Relaxed point defects in BaSm5Al3Si9ON20 (P1)

Each is one defect in a periodic cell, named by the atoms that it adds and removes. Nearby atoms may have rearranged, and its site needn't be the most stable one. Unless it was free, the lattice is the bulk crystal's, which may come from another functional.

One interstitial Au atom (Al6AuBa2N40O2Si18Sm10, charge +3), loosely relaxed in r2SCAN:
79
Lattice="0.0232 4.7631 -8.2443 6.0986 -9.5139 -0.0011 -6.1661 -4.7451 -8.2446" pbc="T T T"
N -1.377 -6.906 -15.216
N -4.605 -3.001 -14.735
Si -0.144 -6.416 -14.2
N -0.441 -4.741 -13.792
Sm -3.113 -4.696 -13.734
N -4.908 -0.11 -13.662
Al -4.593 -1.889 -13.307
Si -1.555 -1.818 -13.193
Si -0.042 -9.016 -12.706
N -0.129 -7.231 -12.603
N -3.009 -2.285 -12.452
N -3.043 -7.105 -12.298
N -0.065 -2.472 -12.216
Si -0.137 -4.255 -12.142
N -4.633 -4.731 -11.762
Al 1.525 -6.681 -11.722
N 1.417 -4.82 -11.719
Si -1.596 -6.681 -11.514
N -1.422 -4.985 -11.303
N 0.397 -9.486 -11.07
Sm -3.031 -0.051 -10.974
Si -0.009 -11.127 -10.647
Si 0.015 -1.672 -10.607
Sm -3.101 -3.583 -10.296
N -1.489 -7.629 -10.081
N -1.485 1.821 -10.106
N 1.413 -7.392 -10.004
N -1.527 -1.791 -9.956
Si 0.018 -8.35 -9.796
Si 0.067 1.185 -9.753
Au 1.6 -5.256 -9.557
N -4.857 -2.041 -9.558
N 1.355 -2.035 -9.58
Al -1.636 -10.477 -8.332
N -0.018 -9.287 -8.283
Al -1.57 -1.056 -8.302
N -3.154 -0.12 -8.274
N 2.964 -0.068 -8.293
N 0.012 0.193 -8.26
Si 1.469 -10.491 -8.21
Sm 3.121 -7.245 -8.194
Sm -3.15 -7.121 -8.25
O 3.207 -4.766 -8.219
O -3.113 -4.736 -8.23
Si 1.526 -0.97 -8.2
Ba 0.018 4.702 -8.187
Ba -0.435 -4.624 -7.693
N -1.368 -2.169 -6.876
Si -0.058 -8.314 -6.771
Si 0.01 1.162 -6.749
N 1.396 -11.215 -6.647
N -1.343 -7.19 -6.561
N 4.865 -7.179 -6.599
N 1.442 -1.705 -6.641
N 1.491 -7.713 -6.541
Sm -3.203 -3.531 -6.188
Sm 3.026 -3.543 -6.221
Si -0.103 -1.658 -5.893
Sm 3.039 -9.525 -5.536
N -0.474 0.008 -5.515
N 1.295 -4.853 -5.297
Al 1.527 -6.657 -5.07
Si 4.588 -6.588 -4.996
N -1.504 -4.863 -4.855
N 4.58 -4.884 -4.824
Si 0.022 -4.245 -4.381
N 3.131 -7.142 -4.302
N -0.061 -2.46 -4.287
N -2.953 -2.269 -4.145
N 6.044 -7.229 -3.977
Si -0.034 0.492 -3.889
Si -1.539 -1.925 -3.254
Al 1.547 -1.793 -3.275
N 4.815 -9.75 -2.955
N 0.375 -4.764 -2.753
Sm 3.016 -4.677 -2.787
Sm 3.26 -8.1 -2.197
N 4.6 -6.341 -1.785
N 1.295 -2.455 -1.583

One interstitial Au atom (Al6AuBa2N40O2Si18Sm10, charge +1), relaxed in r2SCAN:
79
Lattice="0.0232 4.7631 -8.2443 6.0986 -9.5139 -0.0011 -6.1661 -4.7451 -8.2446" pbc="T T T"
N -1.266 -6.927 -15.153
Au -0.068 -8.669 -14.968
N -4.653 -2.943 -14.797
Si -0.059 -6.33 -14.073
Sm -3.14 -4.707 -13.748
N -0.562 -4.713 -13.734
N -4.9 -0.105 -13.527
Al -4.624 -1.922 -13.308
Si -1.577 -1.823 -13.222
Si -0.036 -8.986 -12.5
N -0.075 -7.18 -12.469
N -3.029 -2.363 -12.506
N -2.962 -6.97 -12.402
N -3.024 2.353 -12.27
N -0.092 -2.46 -12.224
Si -0.086 -4.243 -12.1
N 1.493 -4.727 -11.758
N -4.73 -4.78 -11.672
Si -1.57 -6.656 -11.467
Al 1.536 -6.529 -11.464
N -1.304 -4.975 -11.135
Sm -3.055 0.008 -10.976
N 0.468 -9.507 -10.935
Si -0.023 -11.177 -10.572
Si -0.017 -1.654 -10.63
Sm -3.064 -3.552 -10.299
Sm 3.018 -3.548 -10.302
N -1.536 -7.715 -10.099
N -1.388 1.928 -10.062
N -1.565 -1.741 -9.997
N 1.241 -7.134 -9.761
Si 0.115 1.133 -9.815
Si 0.034 -8.301 -9.716
N 1.275 -2.046 -9.555
N -4.867 -2.096 -9.473
N 2.934 -9.572 -8.368
Al -1.601 -10.546 -8.322
O -3.106 -4.789 -8.295
O 2.935 -4.736 -8.287
Al -1.599 -1.024 -8.334
N 0.018 0.202 -8.288
Si 1.489 -10.456 -8.177
N -0.04 -9.303 -8.237
Sm -3.082 -7.131 -8.247
Sm 3.007 -7.102 -8.224
Ba 0.01 -4.766 -8.211
Si 1.526 -0.997 -8.189
N 2.998 -0.132 -8.231
N -1.345 -2.211 -6.965
Si -0.04 1.203 -6.781
Si -0.072 -8.324 -6.732
N -1.323 -7.161 -6.593
N 1.462 -1.743 -6.639
N 1.478 -11.043 -6.548
N 1.488 -7.752 -6.495
N 4.782 -7.177 -6.529
Sm -3.103 -3.556 -6.265
Sm 3.045 -3.61 -6.22
Si -0.108 -1.692 -5.958
N -0.446 -0.01 -5.583
Sm 3.025 -9.425 -5.454
N 1.249 -4.86 -5.406
Al 1.512 -6.653 -5.056
Si 4.549 -6.575 -4.907
N -1.57 -4.878 -4.836
N 4.58 -4.878 -4.61
Si -0.014 -4.278 -4.464
N -0.092 -2.487 -4.346
N 3.085 -7.094 -4.218
N 6.049 -7.24 -3.958
Si -0.084 0.48 -3.957
Al 1.597 -1.867 -3.389
Si -1.584 -1.968 -3.311
N 4.684 -9.759 -3.121
N 0.373 -4.785 -2.83
Sm 3.017 -4.783 -2.696
N 4.575 -6.515 -1.734
N 1.443 -2.616 -1.71
Ba 0.093 -0.47 -0.882

One interstitial Au atom (Al6AuBa2N40O2Si18Sm10, charge -1), loosely relaxed in r2SCAN:
79
Lattice="0.0232 4.7631 -8.2443 6.0986 -9.5139 -0.0011 -6.1661 -4.7451 -8.2446" pbc="T T T"
N -1.504 -6.693 -14.986
N -4.711 -2.837 -14.744
Si -0.127 -6.309 -14.129
Sm -3.015 -4.708 -13.719
N -0.445 -4.643 -13.747
Al -4.535 -1.901 -13.182
Si -1.502 -1.823 -13.2
N -4.574 -0.064 -13.004
Si -0.032 -8.989 -12.705
N -0.074 -7.183 -12.566
N -2.913 -2.441 -12.506
N -2.956 -7.191 -12.221
N 0.01 -2.434 -12.209
Si -0.03 -4.219 -12.125
N -4.57 -4.76 -11.791
N 1.504 -4.779 -11.708
Al 1.603 -6.611 -11.624
Si -1.546 -6.61 -11.448
N -1.364 -4.913 -11.304
N -0.479 -9.456 -11.081
Sm -3.017 0.006 -11.029
Si -0.144 -11.109 -10.65
Si 0.051 -1.645 -10.606
Sm -3.064 -3.565 -10.27
Sm 3.053 -3.582 -10.302
N 1.443 -7.615 -10.093
N -1.417 1.827 -10.114
N -1.501 -1.745 -9.98
N 1.4 -10.997 -9.878
N -1.427 -7.325 -9.892
Si -0.064 -8.32 -9.809
Si 0.134 1.153 -9.789
N 1.314 -2.082 -9.518
Al -1.629 -10.536 -8.269
N -0.034 -9.239 -8.268
Sm 2.879 -7.234 -8.302
Ba 5.517 -5.523 -8.34
O 2.931 -4.82 -8.303
Al -1.523 -1.065 -8.304
N 0.068 0.185 -8.264
Si 1.517 -10.312 -8.246
Sm -3.114 -6.946 -8.205
O -2.473 -4.765 -8.241
Ba 0.019 -4.68 -8.156
Au -5.068 -3.374 -8.228
Si 1.573 -0.965 -8.208
N -3.053 -0.07 -8.184
N -1.241 -2.233 -6.924
Si -0.049 -8.27 -6.744
Si -0.015 1.117 -6.721
N 1.41 -11.005 -6.622
N 4.647 -7.461 -6.558
N -1.291 -7.126 -6.581
N 1.543 -1.665 -6.636
N 1.513 -7.687 -6.501
Sm -3.057 -3.582 -6.214
Sm 3.103 -3.575 -6.248
Si -0.015 -1.696 -5.913
Sm 3.096 -9.483 -5.548
N -0.396 -0.053 -5.491
N 4.889 -4.939 -5.394
N 1.277 -4.817 -5.426
Al 1.577 -6.586 -5.054
Si 4.596 -6.594 -5.061
N -1.487 -4.882 -4.78
Si 0.062 -4.262 -4.421
N 0.002 -2.482 -4.299
N 3.17 -6.901 -4.178
N -2.902 -2.228 -4.169
N 6.042 -7.239 -3.975
Si 0.009 0.469 -3.86
Si -1.491 -1.937 -3.292
Al 1.618 -1.822 -3.267
N -1.248 -0.258 -2.941
N 0.494 -4.769 -2.788
Sm 3.147 -4.701 -2.626
N 1.344 -2.465 -1.576
N 4.668 -6.782 -1.521
N 2.981 -4.805 -0.152

One interstitial Au atom (Al6AuBa2N40O2Si18Sm10, charge -3), loosely relaxed in r2SCAN:
79
Lattice="0.0232 4.7631 -8.2443 6.0986 -9.5139 -0.0011 -6.1661 -4.7451 -8.2446" pbc="T T T"
N -1.632 -6.571 -15.011
N -4.706 -3.004 -14.709
Si -0.178 -6.357 -14.217
N -0.309 -4.674 -13.773
Sm -3.05 -4.762 -13.692
N -4.74 -0.101 -13.417
Al -4.596 -1.92 -13.265
Si -1.566 -1.786 -13.15
Si -0.013 -8.996 -12.663
N -0.129 -7.197 -12.605
N -3.001 -2.351 -12.464
N -3.052 -7.055 -12.332
N -0.055 -2.429 -12.199
Si -0.009 -4.224 -12.139
N -4.645 -4.726 -11.726
N 1.526 -4.72 -11.697
Si -1.593 -6.645 -11.552
Al 1.544 -6.538 -11.579
N -1.328 -4.955 -11.323
N 0.246 -9.437 -11.009
Sm -3.182 0.017 -11.034
Si -0.06 -11.085 -10.617
Si 0.034 -1.597 -10.613
Sm -2.876 -3.447 -10.28
Sm 3.043 -3.619 -10.159
N -1.524 1.763 -10.165
N -1.558 -7.552 -10.125
N -1.532 -1.589 -10.047
N 1.315 -7.274 -9.922
N -4.726 -1.921 -9.794
Si -0.043 -8.27 -9.747
Si 0.048 1.213 -9.739
N 1.22 -2.103 -9.507
Ba -5.45 -4.435 -8.97
Al -1.67 -10.403 -8.319
N -0.33 -9.068 -8.265
Sm 2.967 -7.136 -8.305
O -2.877 -4.935 -8.296
O 2.393 -4.734 -8.306
Al -1.598 -1.169 -8.276
Sm -3.111 -7.207 -8.227
Si -4.042 -1.574 -8.229
Si 1.485 -0.973 -8.219
N -0.019 0.198 -8.247
N 2.987 -9.614 -8.088
Ba -0.083 -4.876 -8.073
Au 4.984 -5.38 -7.274
N -1.111 -2.388 -6.973
Si -0.092 -8.259 -6.788
N 1.257 -11.442 -6.743
Si -0.073 1.091 -6.7
N 1.444 -7.585 -6.559
N 1.546 -1.618 -6.62
N -1.37 -7.132 -6.498
N 4.588 -7.518 -6.338
Sm 3.049 -3.559 -6.305
Sm -3.088 -3.539 -6.319
Si -0.009 -1.738 -5.911
Sm 2.961 -9.378 -5.552
N -0.466 -0.116 -5.501
N 1.279 -4.799 -5.318
Al 1.506 -6.593 -5.051
Si 4.497 -6.659 -4.828
N -1.523 -4.85 -4.726
N 4.601 -4.932 -4.738
Si 0.024 -4.239 -4.364
N -0.041 -2.469 -4.278
N -2.988 -2.231 -4.163
N 3.018 -7.056 -4.111
N 6.006 -7.251 -3.946
Si -0.058 0.454 -3.898
Si -1.565 -1.934 -3.28
Al 1.559 -1.801 -3.268
N 4.797 -9.763 -2.945
Sm 3.04 -4.742 -2.767
N 0.497 -4.716 -2.741
N 4.627 -6.585 -1.636
N 1.261 -2.395 -1.56
N 2.859 -4.831 -0.245

One interstitial Au atom (Al6AuBa2N40O2Si18Sm10, charge -2, atomic moments summing to 0.5 μB), loosely relaxed in r2SCAN:
79
Lattice="0.0232 4.7631 -8.2443 6.0986 -9.5139 -0.0011 -6.1661 -4.7451 -8.2446" pbc="T T T"
N -1.51 -6.659 -14.963
N -4.724 -2.842 -14.743
Si -0.127 -6.288 -14.102
Sm -3.011 -4.711 -13.688
N -0.463 -4.622 -13.724
Al -4.538 -1.887 -13.192
Si -1.496 -1.815 -13.221
N -4.582 -0.051 -13.034
Si -0.038 -8.983 -12.717
N -0.096 -7.178 -12.552
N -2.91 -2.431 -12.533
N -2.959 -7.183 -12.194
N 0.015 -2.426 -12.208
Si -0.04 -4.209 -12.103
N -4.581 -4.749 -11.775
N 1.493 -4.776 -11.679
Al 1.595 -6.614 -11.636
Si -1.543 -6.605 -11.419
N -1.368 -4.905 -11.277
N -0.51 -9.443 -11.103
Sm -3.025 0.016 -11.077
Si -0.131 -11.088 -10.676
Si 0.058 -1.634 -10.611
Sm -3.085 -3.505 -10.224
N 1.453 -7.629 -10.11
N -1.424 1.811 -10.13
N 1.426 -10.939 -9.984
N -1.495 -1.724 -10.002
N -1.402 -7.326 -9.868
Si -0.048 -8.345 -9.805
Si 0.127 1.148 -9.782
N 1.323 -2.071 -9.523
Ba 5.515 -5.546 -8.356
Al -1.603 -10.529 -8.27
N -0.018 -9.273 -8.271
Sm 2.885 -7.281 -8.307
O -2.535 -4.813 -8.257
O 2.934 -4.813 -8.312
Al -1.547 -1.123 -8.3
N 0.065 0.174 -8.262
Si 1.596 -10.467 -8.248
Sm -3.114 -6.975 -8.189
Ba -0.043 -4.746 -8.161
Au -5.102 -3.345 -8.23
Si 1.58 -0.96 -8.205
N -3.04 -0.082 -8.141
N -1.184 -2.283 -6.933
Si -0.038 -8.293 -6.758
Si -0.022 1.104 -6.72
N -1.263 -7.122 -6.597
N 1.565 -1.649 -6.626
N 1.42 -10.961 -6.523
N 1.51 -7.684 -6.494
N 4.645 -7.47 -6.541
Sm 3.104 -3.57 -6.261
Sm -3.091 -3.539 -6.278
Si 0.005 -1.705 -5.911
Sm 3.077 -9.45 -5.531
N -0.397 -0.066 -5.49
N 4.876 -4.937 -5.403
N 1.286 -4.809 -5.421
Al 1.577 -6.58 -5.053
Si 4.587 -6.591 -5.056
N -1.478 -4.875 -4.802
Si 0.062 -4.256 -4.424
N 0.01 -2.477 -4.292
N 3.164 -6.892 -4.165
N -2.9 -2.218 -4.174
N 6.03 -7.236 -3.99
Si 0 0.474 -3.859
Si -1.493 -1.937 -3.295
Al 1.615 -1.811 -3.244
N -1.26 -0.255 -2.946
N 0.502 -4.759 -2.79
Sm 3.157 -4.722 -2.626
Sm 3.046 -8.332 -2.057
N 1.334 -2.465 -1.561
N 4.686 -6.769 -1.531
N 2.99 -4.81 -0.167

One interstitial Au atom (Al6AuBa2N40O2Si18Sm10, atomic moments summing to 0.7 μB), loosely relaxed in r2SCAN:
79
Lattice="0.0232 4.7631 -8.2443 6.0986 -9.5139 -0.0011 -6.1661 -4.7451 -8.2446" pbc="T T T"
Ba -6.114 -0.015 -16.397
N -1.345 -6.939 -15.186
N -4.58 -2.981 -14.753
Si -0.101 -6.45 -14.176
N -0.486 -4.79 -13.783
Sm -3.067 -4.724 -13.759
N -4.818 -0.084 -13.616
Al -4.56 -1.881 -13.312
Si -1.526 -1.821 -13.178
Si 0.014 -9.024 -12.669
N -0.079 -7.232 -12.559
N -2.989 -2.29 -12.465
N -3.016 -7.137 -12.297
Si -0.093 -4.29 -12.164
N -0.064 -2.483 -12.17
N -4.613 -4.756 -11.814
N 1.461 -4.742 -11.693
Al 1.575 -6.56 -11.555
Si -1.573 -6.703 -11.521
N -1.427 -4.987 -11.329
N 0.4 -9.523 -11.033
Sm -3.081 0.073 -10.959
Si -0.046 -11.158 -10.624
Si 0.008 -1.593 -10.594
Sm -3.234 -3.508 -10.395
N -1.45 -7.631 -10.073
N -1.474 1.854 -10.072
N -1.545 -1.742 -9.966
N 1.45 -7.347 -9.926
Si 0.089 -8.326 -9.779
Si 0.088 1.246 -9.711
N -4.892 -2.068 -9.518
N 1.296 -2.065 -9.546
Ba -0.479 -4.21 -8.895
Al -1.622 -10.541 -8.336
N 2.932 -9.597 -8.302
N -0.005 -9.302 -8.268
Sm -3.079 -7.103 -8.257
O -3.084 -4.702 -8.31
O 3.531 -4.742 -8.302
Al -1.583 -0.985 -8.312
N 2.996 -0.075 -8.329
N 0.034 0.217 -8.25
Si 1.488 -10.494 -8.187
Sm 3.043 -7.085 -8.235
Si 1.55 -0.963 -8.209
Au 0.925 -5.554 -6.947
N -1.307 -2.166 -6.946
Si -0.055 -8.372 -6.735
Si 0.027 1.176 -6.744
N 1.442 -11.239 -6.633
N 4.886 -7.172 -6.6
N 1.506 -1.683 -6.639
N -1.343 -7.249 -6.524
N 1.519 -7.867 -6.375
Sm 3.08 -3.587 -6.258
Sm -3.035 -3.585 -6.216
Si -0.057 -1.679 -5.931
Sm 3.078 -9.545 -5.485
N -0.447 -0.008 -5.535
Si 4.63 -6.62 -4.977
N 1.523 -4.952 -4.919
Al 1.62 -6.847 -4.841
N -1.435 -4.879 -4.793
N 4.639 -4.91 -4.817
Si 0.076 -4.257 -4.32
N -0.02 -2.478 -4.308
N 3.26 -7.268 -4.225
N -2.945 -2.273 -4.107
N 0.01 2.275 -3.977
Si -0.019 0.48 -3.911
Al 1.588 -1.807 -3.271
Si -1.515 -1.926 -3.244
N -1.245 -0.248 -2.969
Sm 3.076 -4.755 -2.788
N 0.411 -4.708 -2.678
Sm 3.116 -8.369 -2.023
N 4.567 -6.495 -1.762
N 1.302 -2.378 -1.547

One interstitial Au atom (Al6AuBa2N40O2Si18Sm10, charge +2, atomic moments summing to 0.8 μB), loosely relaxed in r2SCAN:
79
Lattice="0.0232 4.7631 -8.2443 6.0986 -9.5139 -0.0011 -6.1661 -4.7451 -8.2446" pbc="T T T"
Ba -5.726 -0.402 -16.076
N -1.33 -7.054 -15.405
N -4.659 -2.918 -14.809
Si -0.171 -6.476 -14.261
N -0.6 -4.805 -13.86
Sm -3.169 -4.653 -13.744
N -4.817 -0.092 -13.577
Al -4.589 -1.9 -13.294
Si -1.597 -1.811 -13.235
Si 0.002 -8.986 -12.668
N -0.125 -7.203 -12.604
N -3.025 -2.358 -12.496
N -3.033 -7.049 -12.308
N -0.145 -2.464 -12.268
Si -0.184 -4.256 -12.226
N 1.422 -4.692 -11.909
N -4.614 -4.715 -11.813
Si -1.577 -6.654 -11.523
Al 1.554 -6.485 -11.535
N -1.368 -4.969 -11.227
N 0.447 -9.459 -11.037
Sm -3.085 0.035 -11.043
Si -0.059 -11.083 -10.69
Si -0.136 -1.655 -10.637
Sm -3.146 -3.574 -10.289
N -1.515 -7.66 -10.121
N -1.487 1.804 -10.092
N -1.683 -1.707 -10.035
N 1.263 -7.125 -9.853
Si 0.045 -8.283 -9.792
Si 0.071 1.165 -9.77
N 1.062 -11.669 -9.537
N 1.007 -2.218 -9.416
Al -1.681 -10.429 -8.376
N 2.841 -9.64 -8.364
Al -1.653 -1.032 -8.352
N 2.881 -0.111 -8.375
N -0.087 -9.299 -8.317
Sm 2.983 -7.197 -8.269
Sm -3.047 -7.145 -8.295
Ba 0.129 -4.723 -8.332
N -0.026 0.175 -8.273
Si 1.401 -10.541 -8.237
O -3.139 -4.786 -8.229
Si 1.447 -1.009 -8.189
O 2.945 -4.84 -8.082
N -1.349 -2.152 -6.947
Si -0.134 -8.351 -6.801
Si -0.033 1.158 -6.772
N 1.381 -11.248 -6.67
N 4.874 -7.13 -6.661
N 1.411 -7.759 -6.597
N -1.381 -7.192 -6.593
N 1.449 -1.675 -6.605
Sm -3.031 -3.534 -6.204
Sm 3.018 -3.528 -6.115
Si -0.12 -1.662 -5.913
Sm 2.974 -9.54 -5.562
N -0.505 0.017 -5.516
N 1.285 -4.858 -5.322
Al 1.478 -6.658 -5.186
Si 4.616 -6.593 -5.037
N -1.539 -4.87 -4.807
N 4.624 -4.894 -4.805
N 3.146 -7.295 -4.542
Si 0.008 -4.267 -4.403
N -0.077 -2.474 -4.305
N 3.118 -11.737 -4.082
N 6.038 -7.22 -3.998
Si -0.026 0.495 -3.902
Al 1.536 -1.769 -3.287
Si -1.531 -1.935 -3.232
N -1.161 -0.279 -2.865
N 0.401 -4.796 -2.76
Sm 2.997 -4.559 -2.763
Au 2.314 -7.551 -2.698
N 4.505 -6.298 -1.866
N 1.332 -2.499 -1.616
Sm 4.257 -8.497 -1.12

One interstitial Au atom (Al6AuBa2N40O2Si18Sm10, charge +1), loosely relaxed in HSE06:
79
Lattice="0.0232 4.7631 -8.2443 6.0986 -9.5139 -0.0011 -6.1661 -4.7451 -8.2446" pbc="T T T"
N -1.262 -6.941 -15.157
Au -0.059 -8.675 -14.985
N -4.648 -2.956 -14.794
Si -0.064 -6.327 -14.078
Sm -3.151 -4.701 -13.737
N -0.574 -4.713 -13.736
N -4.905 -0.099 -13.542
Al -4.621 -1.919 -13.311
Si -1.577 -1.828 -13.215
Si -0.035 -8.989 -12.504
N -0.078 -7.18 -12.475
N -3.029 -2.371 -12.498
N -2.96 -6.969 -12.408
N -3.024 2.348 -12.273
N -0.094 -2.461 -12.222
Si -0.091 -4.245 -12.103
N 1.493 -4.723 -11.764
N -4.73 -4.776 -11.668
Si -1.566 -6.657 -11.473
Al 1.535 -6.529 -11.465
N -1.311 -4.973 -11.137
Sm -3.045 0.007 -10.969
N 0.476 -9.506 -10.939
Si -0.024 -11.172 -10.575
Si -0.015 -1.651 -10.628
Sm -3.056 -3.544 -10.292
Sm 3.014 -3.541 -10.302
N -1.539 -7.719 -10.103
N -1.387 1.926 -10.061
N -1.568 -1.734 -10.001
N 1.244 -7.136 -9.757
Si 0.12 1.134 -9.814
Si 0.034 -8.302 -9.722
N 1.274 -2.049 -9.552
N -4.866 -2.094 -9.48
N 2.929 -9.564 -8.379
Al -1.604 -10.55 -8.323
O -3.091 -4.792 -8.299
O 2.935 -4.736 -8.29
Al -1.603 -1.022 -8.331
N 0.023 0.201 -8.288
Si 1.485 -10.452 -8.183
N -0.038 -9.301 -8.239
Sm -3.084 -7.132 -8.24
Sm 2.994 -7.108 -8.215
Ba 0.004 -4.772 -8.22
Si 1.526 -0.991 -8.19
N 2.997 -0.124 -8.234
N -1.349 -2.215 -6.96
Si -0.04 1.199 -6.777
Si -0.073 -8.325 -6.73
N 1.476 -11.038 -6.551
N -1.323 -7.16 -6.591
N 1.463 -1.735 -6.636
N 1.489 -7.756 -6.491
N 4.78 -7.182 -6.533
Sm -3.101 -3.56 -6.256
Sm 3.045 -3.601 -6.218
Si -0.111 -1.691 -5.957
N -0.456 -0.011 -5.58
Sm 3.015 -9.422 -5.444
N 1.258 -4.853 -5.406
Al 1.518 -6.651 -5.052
Si 4.551 -6.581 -4.907
N -1.566 -4.881 -4.828
N 4.58 -4.881 -4.612
Si -0.008 -4.28 -4.46
N -0.096 -2.488 -4.344
N 3.09 -7.106 -4.214
N 6.047 -7.241 -3.959
Si -0.088 0.479 -3.955
Al 1.6 -1.866 -3.387
Si -1.584 -1.972 -3.312
N 4.687 -9.762 -3.108
N 0.386 -4.784 -2.827
Sm 3.033 -4.787 -2.692
N 4.569 -6.51 -1.743
N 1.442 -2.604 -1.698
Ba 0.083 -0.465 -0.892

One interstitial Au atom (Al6AuBa2N40O2Si18Sm10, atomic moments summing to 0.7 μB), relaxed in HSE06:
79
Lattice="0.0232 4.7631 -8.2443 6.0986 -9.5139 -0.0011 -6.1661 -4.7451 -8.2446" pbc="T T T"
Ba -6.128 -0.024 -16.388
N -1.345 -6.942 -15.184
N -4.577 -2.987 -14.752
Si -0.101 -6.444 -14.177
N -0.493 -4.786 -13.783
Sm -3.075 -4.717 -13.75
N -4.811 -0.078 -13.616
Al -4.556 -1.88 -13.311
Si -1.524 -1.823 -13.175
Si 0.018 -9.025 -12.667
N -0.082 -7.232 -12.561
N -2.987 -2.302 -12.46
N -3.013 -7.137 -12.304
Si -0.092 -4.293 -12.163
N -0.067 -2.484 -12.168
N -4.612 -4.752 -11.817
N 1.467 -4.74 -11.698
Al 1.579 -6.561 -11.555
Si -1.57 -6.705 -11.524
N -1.424 -4.987 -11.321
N 0.414 -9.523 -11.032
Sm -3.07 0.075 -10.952
Si -0.046 -11.154 -10.623
Si 0.009 -1.593 -10.593
Sm -3.241 -3.502 -10.403
N -1.453 -7.643 -10.08
N -1.474 1.848 -10.078
N -1.547 -1.743 -9.967
N 1.455 -7.349 -9.923
Si 0.092 -8.326 -9.783
Si 0.091 1.243 -9.716
N -4.891 -2.07 -9.52
N 1.294 -2.069 -9.543
Ba -0.483 -4.205 -8.884
Al -1.624 -10.538 -8.335
N 2.93 -9.589 -8.312
N -0.001 -9.299 -8.267
Sm -3.083 -7.11 -8.257
O -3.075 -4.697 -8.312
O 3.514 -4.742 -8.305
Al -1.586 -0.985 -8.311
N 2.992 -0.068 -8.337
N 0.038 0.218 -8.251
Si 1.485 -10.487 -8.19
Sm 3.036 -7.092 -8.24
Si 1.548 -0.959 -8.21
Au 0.918 -5.561 -6.949
N -1.309 -2.171 -6.944
Si -0.054 -8.367 -6.733
Si 0.027 1.175 -6.742
N 1.444 -11.228 -6.631
N 4.883 -7.174 -6.598
N 1.509 -1.675 -6.636
N -1.344 -7.246 -6.524
N 1.524 -7.865 -6.376
Sm -3.036 -3.577 -6.213
Sm 3.084 -3.583 -6.248
Si -0.057 -1.677 -5.933
Sm 3.066 -9.536 -5.475
N -0.456 -0.009 -5.537
Si 4.633 -6.624 -4.972
N 1.523 -4.951 -4.934
Al 1.623 -6.849 -4.836
N -1.44 -4.88 -4.785
N 4.641 -4.912 -4.809
Si 0.079 -4.264 -4.322
N -0.022 -2.482 -4.311
N 3.262 -7.274 -4.218
N -2.943 -2.275 -4.115
N 0.008 2.272 -3.975
Si -0.024 0.476 -3.914
Si -1.512 -1.93 -3.251
Al 1.591 -1.808 -3.271
N -1.251 -0.25 -2.971
Sm 3.081 -4.756 -2.794
N 0.42 -4.71 -2.681
Sm 3.122 -8.366 -2.025
N 4.563 -6.489 -1.766
N 1.308 -2.382 -1.545

One interstitial Au atom (Al6AuBa2N40O2Si18Sm10, charge -1), relaxed in HSE06:
79
Lattice="0.0232 4.7631 -8.2443 6.0986 -9.5139 -0.0011 -6.1661 -4.7451 -8.2446" pbc="T T T"
N -1.51 -6.696 -14.985
N -4.699 -2.846 -14.741
Si -0.129 -6.309 -14.134
Sm -3.024 -4.705 -13.71
N -0.457 -4.646 -13.749
Al -4.531 -1.902 -13.178
Si -1.5 -1.828 -13.192
N -4.562 -0.063 -12.999
Si -0.025 -8.996 -12.707
N -0.08 -7.188 -12.571
N -2.91 -2.452 -12.5
N -2.958 -7.199 -12.224
N 0.006 -2.438 -12.207
Si -0.031 -4.225 -12.128
N -4.567 -4.755 -11.793
N 1.509 -4.777 -11.717
Al 1.604 -6.614 -11.63
Si -1.545 -6.62 -11.455
N -1.366 -4.92 -11.308
N -0.479 -9.456 -11.084
Sm -3.024 -0.001 -11.031
Si -0.143 -11.106 -10.648
Si 0.052 -1.642 -10.606
Sm -3.046 -3.562 -10.283
N 1.448 -7.611 -10.088
N -1.419 1.817 -10.119
N -1.506 -1.735 -9.988
N 1.4 -10.998 -9.869
N -1.439 -7.342 -9.9
Si -0.062 -8.32 -9.816
Si 0.138 1.152 -9.79
N 1.311 -2.088 -9.516
Ba 5.522 -5.53 -8.361
Al -1.634 -10.538 -8.269
N -0.034 -9.232 -8.271
Sm 2.876 -7.241 -8.295
O 2.945 -4.813 -8.317
Al -1.525 -1.063 -8.305
N 0.071 0.186 -8.263
Si 1.512 -10.296 -8.248
Sm -3.108 -6.941 -8.203
O -2.49 -4.77 -8.243
Au -5.052 -3.369 -8.227
Si 1.57 -0.962 -8.209
N -3.055 -0.06 -8.183
Ba -0.003 -4.662 -8.13
N -1.248 -2.231 -6.918
Si -0.055 -8.271 -6.743
Si -0.009 1.116 -6.717
N 1.408 -10.999 -6.63
N 4.655 -7.457 -6.559
N -1.295 -7.125 -6.577
N 1.543 -1.662 -6.634
N 1.51 -7.69 -6.504
Sm -3.052 -3.586 -6.203
Sm 3.106 -3.577 -6.235
Si -0.017 -1.692 -5.912
Sm 3.084 -9.475 -5.554
N -0.405 -0.052 -5.488
N 4.888 -4.94 -5.392
N 1.274 -4.812 -5.43
Al 1.581 -6.585 -5.054
Si 4.598 -6.595 -5.055
N -1.491 -4.884 -4.766
Si 0.062 -4.264 -4.417
N -0.002 -2.482 -4.299
N 3.172 -6.905 -4.173
N -2.898 -2.224 -4.178
N 6.04 -7.24 -3.972
Si 0.006 0.468 -3.858
Si -1.489 -1.938 -3.293
Al 1.619 -1.822 -3.264
N -1.25 -0.259 -2.938
N 0.508 -4.769 -2.787
Sm 3.165 -4.704 -2.61
Sm 3.037 -8.337 -2.071
N 1.352 -2.467 -1.569
N 4.656 -6.772 -1.532
N 2.976 -4.803 -0.166
